Relaxed structures: amorphous Si61B39 at 2.450 g/cm³

A learned potential made each cell by melting and quenching, and DFT then relaxed it at 0 K.

A cell of the glass, at a fixed density (B38Si60), relaxed in r2SCAN+rVV10:
98
Lattice="11.2413 0 0 0 11.2413 0 0 0 11.2413" pbc="T T T"
B 0.999 7.913 0.004
Si 1.284 10.005 0.141
Si 5.754 6.316 0.187
Si 1.757 4.343 0.524
Si 8.578 1.152 0.741
Si 10.13 5.486 1.226
Si 2.469 6.986 1.181
Si 8.679 9.949 1.227
B 5.014 9.975 1.371
Si 3.046 10.61 1.699
Si 10.838 10.573 1.651
Si 0.054 7.387 1.772
Si 4.387 8.161 1.826
Si 3.217 1.741 1.941
Si 7 2.729 1.916
B 2.463 5.224 2.148
B 5.56 6.424 2.229
Si 4.351 4.807 2.558
B 4.95 2.758 2.667
Si 8.516 4.514 2.738
Si 1.1 1.985 3.019
Si 6.186 10.503 3.015
Si 8.094 8.594 3.085
B 0.196 0.236 3.246
B 6.777 6.944 3.331
B 0.572 8.12 3.495
Si 1.531 9.919 3.493
Si 10.467 3.401 3.562
B 4.947 7.355 3.605
Si 7.565 1.154 3.668
Si 1.838 6.397 3.738
B 7.708 5.727 4.12
B 4.4 1.952 4.155
B 4.914 3.594 4.217
Si 9.839 0.94 4.25
Si 10.081 8.392 4.474
B 3.654 6.774 4.587
Si 6.201 8.636 4.567
Si 4.692 11.222 4.784
Si 0.609 4.76 4.999
Si 1.735 2.691 5.149
Si 6.62 4.451 5.191
B 3.707 3.03 5.331
Si 4.144 5.049 5.421
Si 8.875 6.643 5.488
Si 2.766 10.035 5.458
Si 7.288 2.262 5.784
Si 9.877 10.344 5.783
Si 3.1 7.768 6.202
Si 9.573 2.578 6.375
B 6.736 8.998 6.538
B 1.17 1.483 6.654
Si 10.003 4.95 6.682
B 0.118 0.02 6.863
Si 1.231 6.218 6.863
B 7.989 7.867 6.917
B 1.945 11.163 6.892
B 8.437 9.6 7.021
Si 5.689 10.796 6.953
B 6.084 1.495 7.125
Si 4.232 2.293 7.135
Si 5.805 5.463 7.188
B 10.909 1.566 7.606
B 2.557 1.349 7.779
B 6.45 7.456 7.767
Si 11.193 7.766 8.121
B 9.226 8.381 8.059
Si 0.927 9.896 8.117
B 1.16 2.391 8.189
Si 4.447 7.945 8.174
Si 1.655 4.38 8.361
Si 4.131 4.404 8.487
B 10.749 0.072 8.588
B 8.049 7.162 8.58
B 2.503 11.098 8.677
Si 4.287 10.174 8.814
Si 8.983 10.402 8.824
Si 6.635 1.954 8.933
Si 9.095 5.456 8.86
B 0.116 1.498 9.394
B 1.928 1.381 9.48
Si 8.268 3.445 9.598
B 0.98 11.156 9.738
Si 3.883 6.391 9.846
B 0.445 6.926 9.891
B 0.89 5.186 10.053
Si 6.734 7.922 10.063
Si 7.405 0.218 10.182
Si 4.986 2.997 10.175
B 10.449 5.716 10.323
B 2.017 6.452 10.526
Si 8.996 8.613 10.464
Si 10.163 2.536 10.667
Si 5.68 10.007 10.696
Si 2.912 2.427 10.948
B 10.463 7.371 11.085
Si 6.691 4.15 11.211
B 11.072 4.262 11.208

A cell of the glass, at a fixed density (B40Si62), relaxed in r2SCAN+rVV10:
102
Lattice="11.3787 0 0 0 11.3787 0 0 0 11.3787" pbc="T T T"
Si 2.998 9.236 0.519
Si 2.147 7.096 0.74
Si 1.196 10.6 0.895
Si 0.392 5.041 1.081
Si 9.928 7.415 1.122
B 9.285 10.756 1.25
Si 10.941 1.979 1.349
Si 4.186 5.974 1.251
Si 6.683 8.736 1.271
Si 1.89 1.319 1.409
Si 2.641 4.267 1.366
B 0.406 6.933 1.685
B 7.335 5.359 1.758
Si 6.749 1.576 1.885
B 9.619 9.175 1.941
Si 4.699 9.726 1.961
B 10.861 10.368 1.999
B 8.057 9.902 2.129
B 8.596 6.389 2.309
B 6.982 7.014 2.293
B 8.283 0.288 2.421
B 10.062 0.532 2.353
Si 10.454 3.84 2.556
B 5.726 5.812 2.593
B 8.648 4.71 2.845
Si 4.924 0.5 2.857
Si 6.692 3.853 3.009
B 10.572 9.302 3.416
Si 0.547 7.758 3.45
B 8.79 8.995 3.491
Si 2.203 3.786 3.627
Si 2.796 1.417 3.662
B 8.076 7.448 3.669
B 10.876 11.023 3.695
B 7.955 10.549 3.797
B 9.212 0.482 3.922
Si 4.882 8.537 3.947
B 6.222 7.004 3.98
B 0.259 3.939 4.134
B 5.372 5.331 4.211
B 8.916 5.883 4.234
Si 2.718 7.722 4.4
B 8.225 4.12 4.47
Si 10.895 5.78 4.537
B 9.554 10.202 4.567
Si 6.073 10.455 4.701
Si 1.348 11.225 4.67
Si 3.437 5.53 4.881
Si 8.548 2.101 5.016
B 6.491 4.302 5.146
Si 4.543 0.876 5.275
B 7.716 6.976 5.27
B 6.265 6.014 5.569
Si 6.245 2.39 5.764
B 7.83 5.26 5.789
Si 0.532 3.179 5.95
Si 2.29 9.312 6.006
Si 9.832 9.91 6.501
Si 1.971 4.867 6.644
Si 0.213 6.37 6.58
Si 0.992 0.935 6.662
Si 7.956 8.491 6.765
Si 4.825 6.478 6.907
Si 0.298 8.61 7.036
Si 6.129 10.081 7.058
Si 9.189 1.462 7.161
B 10.651 0.168 7.409
Si 4.157 8.848 7.475
Si 8.636 4.914 7.613
B 6.119 1.966 7.742
Si 10.405 3.436 7.656
B 6.267 0.304 8.351
Si 2.649 1.025 8.406
B 7.677 1.298 8.45
Si 7.376 3.281 8.649
B 4.721 1.45 8.709
Si 4.747 5.012 8.717
Si 2.52 4.889 8.833
B 5.393 3.102 8.98
Si 7.999 7.858 8.986
Si 0.598 8.669 9.302
Si 10.697 0.17 9.353
Si 1.705 2.852 9.544
B 11.127 3.219 9.47
B 7.363 0.332 9.899
Si 8.811 5.803 9.856
Si 1.443 6.58 9.936
Si 4.247 9.407 9.868
Si 1.427 10.809 9.919
Si 5.311 0.118 10.187
B 7.921 1.973 10.173
Si 11.011 5.066 10.26
Si 9.821 8.464 10.291
B 4.965 2.178 10.442
Si 6.216 8.273 10.427
B 6.511 3.109 10.49
Si 9.939 2.099 10.631
Si 5.312 6.169 10.616
Si 8.951 10.679 10.649
B 6.543 1.535 11.22
Si 7.106 4.895 11.227
Si 3.155 2.533 11.321

A cell of the glass, at a fixed density (B38Si60), relaxed in r2SCAN+rVV10:
98
Lattice="11.2413 0 0 0 11.2413 0 0 0 11.2413" pbc="T T T"
Si 1.774 6.225 0.128
Si 1.493 0.691 0.193
B 8.816 4.69 0.195
Si 4.363 1.951 0.302
Si 10.599 3.756 0.407
Si 7.325 9.02 0.421
B 10.768 1.701 0.55
B 3.526 7.156 0.47
Si 11.032 7.363 0.496
B 9.066 10.16 0.538
Si 7.33 3.427 0.583
B 10.919 9.33 0.576
Si 8.902 6.543 0.932
B 1.42 9.944 0.881
Si 3.283 9.107 0.971
Si 5.476 11.129 1.03
Si 4.322 5.543 1.416
B 9.154 0.137 1.689
B 0.6 1.62 1.927
B 7.554 7.659 1.859
Si 0.631 4.966 2.008
B 10.013 9.857 2.034
B 0.462 9.506 2.249
B 10.25 1.182 2.36
B 2.616 4.829 2.38
B 4.109 10.415 2.362
Si 3.782 2.078 2.618
B 8.537 1.245 2.813
Si 6.881 0.086 2.922
Si 1.685 2.983 2.942
Si 7.498 3.056 2.937
Si 6.008 6.778 2.852
Si 1.124 11.231 2.993
Si 8.952 8.514 3.088
Si 4.465 8.587 3.211
B 3.122 0.212 3.327
Si 10.383 5.423 3.797
Si 0.595 8.454 3.984
B 8.912 4.041 4.059
B 4.364 10.545 4.1
Si 9.685 2.189 4.216
Si 5.408 2.745 4.184
Si 2.701 5.412 4.325
B 10.163 7.415 4.253
B 5.591 0.508 4.444
Si 2.783 7.719 4.472
Si 7.693 9.785 4.534
B 6.305 6.219 4.839
Si 0.193 0.804 5.125
Si 1.505 2.736 5.324
Si 4.822 4.951 5.363
Si 2.718 10.942 5.355
Si 0.677 4.826 5.472
Si 7.915 5.054 5.499
Si 8.723 0.402 5.633
B 1.722 9.193 5.735
Si 6.677 8.017 5.791
B 4.857 10.926 5.804
B 5.315 1.353 5.9
Si 9.267 6.931 5.955
Si 3.348 8.172 6.66
B 3.816 0.749 6.802
Si 7.005 1.567 6.889
Si 3.204 2.761 7.001
Si 10.716 10.938 7.128
B 4.261 4.518 7.244
B 0.703 9.262 7.213
Si 5.272 9.445 7.152
Si 7.549 3.748 7.429
Si 0.831 5.689 7.617
Si 10.807 7.666 7.648
Si 8.141 8.054 7.745
Si 3.123 6.131 7.784
Si 11.078 1.561 8.573
Si 5.709 4.694 8.646
Si 8.946 10.158 8.581
Si 6.997 0.243 8.826
Si 9.285 3.082 8.794
Si 3.603 11.17 8.823
Si 1.931 2.544 8.995
Si 1.739 9.595 8.981
B 5.498 10.136 9.089
Si 6.885 6.707 9.269
Si 2.978 7.591 9.594
Si 10.183 6.78 9.716
Si 0.823 4.601 9.797
B 9.776 4.655 9.933
B 6.104 8.445 10.088
B 8.486 5.862 10.205
B 2.957 1.324 10.267
Si 8.014 1.738 10.336
B 10.947 0.613 10.352
B 10.055 10.36 10.354
B 0.564 10.25 10.558
B 4.484 8.146 10.74
B 5.218 9.689 10.777
Si 5.275 4.058 10.997
B 9.394 0.568 11.165

A cell of the glass, at a fixed density (B40Si62), relaxed in r2SCAN+rVV10:
102
Lattice="11.3787 0 0 0 11.3787 0 0 0 11.3787" pbc="T T T"
Si 10.927 1.092 0.236
Si 4.719 4.01 0.164
Si 9.277 8.919 0.163
B 0.946 2.672 0.371
B 2.818 10.746 0.522
Si 7.198 0.583 0.617
B 4.598 10.678 0.578
Si 0.37 6.062 0.664
Si 7.012 8.307 0.735
B 4.218 2.22 0.911
Si 2.293 1.402 0.996
Si 8.137 5.478 0.99
B 5.335 0.832 1.273
Si 8.906 3.299 1.308
B 0.899 4.201 1.253
Si 10.288 10.529 1.44
Si 9.801 7.027 1.52
Si 3.525 7.801 1.477
B 3.637 9.852 1.796
Si 4.449 5.636 1.961
Si 1.291 7.544 2.196
B 2.223 10.903 2.232
B 5.021 10.633 2.35
B 3.358 2.528 2.419
Si 8.54 0.127 2.527
B 5.086 2.155 2.454
Si 2.546 4.33 2.473
Si 6.883 3.098 2.742
Si 10.934 3.674 2.66
Si 5.731 8.682 2.737
Si 0.649 9.731 2.728
Si 6.616 5.416 2.773
B 2.337 1.127 3.053
B 5.188 0.625 3.21
B 3.578 11.152 3.454
B 3.902 1.593 3.744
Si 6.715 10.881 3.766
Si 0.639 1.946 3.923
Si 9.197 7.113 3.996
Si 10.09 0.672 4.227
Si 1.218 6.523 4.235
B 7.33 6.493 4.256
Si 10.659 5.12 4.558
Si 7.854 2.917 4.876
Si 2.853 4.772 4.885
Si 5.929 7.651 4.926
Si 11.12 10.069 4.867
Si 3.365 10.328 5.297
Si 3.847 2.644 5.385
Si 8.214 5.167 5.353
Si 2.508 8.093 5.452
B 6.678 10.621 5.732
Si 4.117 6.488 5.76
Si 9.515 8.649 5.808
B 0.795 2.606 5.87
Si 5.979 2.425 6.139
Si 9.18 1.426 6.194
B 1.572 4.118 6.339
B 11.177 4.073 6.275
B 6.144 9.07 6.354
B 5.056 10.508 6.48
Si 1.326 10.747 6.453
B 7.856 9.603 6.553
B 2.356 2.512 6.704
B 6.145 0.549 6.797
B 7.863 0.013 6.858
B 1.089 1.321 7.04
B 10.78 2.344 7.134
Si 1.621 8.552 7.496
Si 8.423 5.055 7.633
B 10.204 4.044 7.726
Si 6.39 3.937 7.788
Si 4.578 5.372 7.777
Si 0.555 5.189 7.908
B 6.946 8.794 7.901
B 5.223 9.437 7.897
Si 10.126 7.924 8.006
Si 2.658 3.984 8.14
B 5.244 11.218 8.141
B 7.995 10.244 8.238
B 6.973 0.289 8.358
B 2.234 1.844 8.359
B 0.484 7.109 8.377
B 0.404 1.565 8.588
Si 7.986 7.148 8.572
Si 3.513 8.852 8.794
B 10.701 3.001 8.933
B 6.399 10.122 8.995
Si 3.976 1.052 9.247
Si 9.667 9.791 9.299
Si 5.551 2.857 9.639
Si 0.066 11.277 9.69
Si 1.206 2.992 9.826
Si 7.464 1.548 9.899
Si 4.901 5.823 10.018
Si 1.033 7.437 10.267
Si 1.887 9.842 10.338
Si 9.446 2.507 10.476
Si 7.064 6.509 10.626
Si 3.332 7.38 10.56
Si 6.154 10.008 10.95
B 3.931 0.746 11.3

A cell of the glass, at a fixed density (B38Si60), relaxed in r2SCAN+rVV10:
98
Lattice="11.2413 0 0 0 11.2413 0 0 0 11.2413" pbc="T T T"
Si 5.782 8.089 0.051
B 8.295 0.723 0.569
B 0.273 3.72 0.595
Si 8.67 9.71 0.703
B 2.009 4.298 0.847
B 0.672 5.376 0.834
B 6.956 10.825 0.783
Si 6.556 4.805 1.039
Si 8.697 5.827 1.032
Si 4.748 6.261 1.056
B 0.736 8.249 1.078
Si 2 9.781 1.115
B 10.31 4.706 1.231
B 6.631 9.279 1.468
Si 0.409 0.078 1.705
Si 4.56 1.844 1.76
Si 10.291 8.698 2.062
Si 1.51 6.722 2.18
Si 8.482 1.879 2.298
Si 5.343 10.837 2.272
Si 2.69 3.125 2.4
B 3.498 6.997 2.474
Si 6.493 3.068 2.573
Si 10.201 3.411 2.834
Si 3.51 9.447 2.887
Si 0.772 1.928 2.974
Si 8.661 7.113 3.007
B 7.035 8.536 3.036
B 4.393 7.614 3.671
Si 8.731 9.385 3.808
Si 11.027 10.338 3.806
Si 8.961 0.492 4.132
B 6 7.775 4.213
Si 6.539 11.214 4.17
Si 0.838 7.312 4.427
Si 2.997 4.055 4.584
Si 2.97 6.392 4.571
Si 6.799 4.086 4.747
B 10.237 4.171 4.73
B 6.581 9.288 4.742
Si 10.02 6.205 4.816
B 2.756 10.029 4.803
B 1.174 9.253 4.955
Si 1.393 1.451 5.229
Si 4.532 8.961 5.274
B 3.113 0.379 5.363
Si 0.821 3.792 5.548
Si 6.42 6.273 5.467
Si 5.023 1.059 5.56
Si 4.934 3.338 5.868
Si 8.163 9.644 6.048
B 8.743 0.32 6.124
Si 8.753 3.682 6.117
B 9.451 6.707 6.7
Si 4.364 6.235 6.819
B 8.509 1.823 6.891
B 7.708 6.633 7.034
Si 0.897 8.63 6.952
B 7.332 0.578 7.189
Si 3.218 0.494 7.409
Si 0.411 1.242 7.392
Si 2.152 6.668 7.426
B 8.605 8.27 7.393
B 9.737 0.786 7.504
B 8.826 5.282 7.522
Si 5.381 10.882 7.561
Si 0.795 4.787 7.669
B 10.4 7.782 7.748
Si 5.173 8.457 7.673
B 10.383 5.946 7.976
Si 4.648 4.143 8.102
B 6.995 7.746 8.166
B 8.345 1.279 8.483
Si 1.533 10.449 8.467
B 9.657 8.87 8.842
Si 3.407 2.345 8.89
Si 1.104 2.815 9.03
Si 7.378 5.85 9.02
B 7.882 9.004 8.983
Si 10.393 10.775 8.99
Si 7.119 10.868 9.069
B 9.411 5.492 9.363
B 10.235 7.169 9.527
Si 2.608 6.919 9.672
Si 4.124 8.679 9.774
Si 6.172 4.099 9.929
B 7.28 7.72 9.998
Si 7.849 2.266 10.157
B 8.804 8.475 10.313
Si 3.02 10.604 10.403
B 8.727 6.723 10.47
Si 9.703 3.845 10.587
Si 4.602 1.245 10.715
B 0.004 2.527 10.668
B 6.601 0.609 10.752
Si 3.433 5.039 10.802
Si 0.568 7.01 10.778
Si 10.319 0.739 11.063

A cell of the glass, at a fixed density (B40Si62), relaxed in r2SCAN+rVV10:
102
Lattice="11.3787 0 0 0 11.3787 0 0 0 11.3787" pbc="T T T"
B 1.053 3.531 0.162
Si 2.012 0.063 0.342
B 2.107 2.079 0.325
Si 4.18 10.35 0.318
Si 10.624 4.408 0.392
Si 3.624 8.098 0.355
Si 6.945 2.761 0.499
B 7.077 11.227 0.544
Si 11.017 8.048 0.686
Si 1.721 5.294 1.117
Si 10.334 0.749 1.249
B 3.524 2.562 1.2
B 11.277 6.124 1.436
B 5.64 10.991 1.558
B 1.816 3.088 1.745
Si 5.603 5.6 1.772
Si 9.973 2.887 2.083
Si 3.6 4.36 2.096
Si 4.488 1.187 2.269
Si 0.927 11.147 2.312
Si 8.24 0.023 2.367
Si 4.508 7.538 2.466
Si 7.752 2.781 2.825
Si 11.376 9.123 2.804
Si 5.688 9.458 2.953
Si 10.767 5.936 3.367
Si 0.485 2.806 3.469
Si 7.089 4.935 3.508
Si 2.721 0.456 3.755
Si 5.625 2.267 3.929
Si 9.791 10.405 3.983
Si 8.62 6.665 4.092
B 7.425 1.177 4.153
Si 3.348 4.641 4.374
Si 3.422 6.981 4.526
Si 1.447 8.286 4.481
Si 7.193 8.485 4.522
Si 4.516 10.521 4.633
B 0.022 4.512 4.699
Si 10.559 1.112 4.884
B 5.883 0.591 5.107
B 5.035 3.806 5.114
B 1.714 3.815 5.178
B 8.631 1.716 5.341
Si 2.254 1.831 5.667
B 7.528 0.385 5.817
Si 6.563 4.97 5.914
Si 0.356 6.804 5.863
Si 8.428 9.941 5.866
Si 8.528 3.584 6.045
Si 4.589 1.946 6.157
B 10.273 4.498 6.177
B 0.766 4.858 6.202
Si 9.469 6.363 6.251
Si 6.146 7.282 6.332
B 4.17 7.436 6.352
Si 1.645 9.659 6.481
Si 4.002 9.39 6.601
Si 0.587 0.421 6.708
B 6.135 0.712 6.89
B 5.107 3.78 6.945
B 2.13 4.222 6.937
Si 7.834 1.752 7.514
B 6.834 3.683 7.616
B 3.644 4.375 7.687
B 8.57 9.033 7.721
B 5.757 2.309 7.833
Si 11.207 4.068 7.894
B 8.902 7.296 7.917
Si 0.427 8.171 7.9
Si 3.624 6.413 7.991
B 7.226 7.825 7.984
Si 5.61 10.501 7.997
B 9.98 8.476 8.714
B 11.377 0.271 8.759
Si 0.8 2.217 8.842
B 7.158 9.4 8.786
B 9.655 0.04 9.113
B 7.835 6.621 9.137
Si 7.336 4.704 9.224
B 9.03 9.861 9.245
Si 1.642 6.576 9.341
B 8.427 1.235 9.437
Si 3.865 11.019 9.508
B 9.509 7.016 9.556
Si 1.514 10.546 9.624
Si 5.203 1.625 9.713
Si 3.675 4.171 9.681
Si 10.851 5.52 9.657
B 6.695 7.893 9.678
Si 4.903 7.039 10.039
B 2.045 2.995 10.2
Si 10.4 1.496 10.324
Si 8.712 3.258 10.459
B 1.918 4.795 10.543
B 9.617 8.524 10.511
B 7.039 1.108 10.589
B 3.614 2.443 10.838
Si 1.533 8.414 10.762
Si 7.691 9.531 10.815
Si 5.623 4.798 10.904
Si 8.093 7.137 11.171
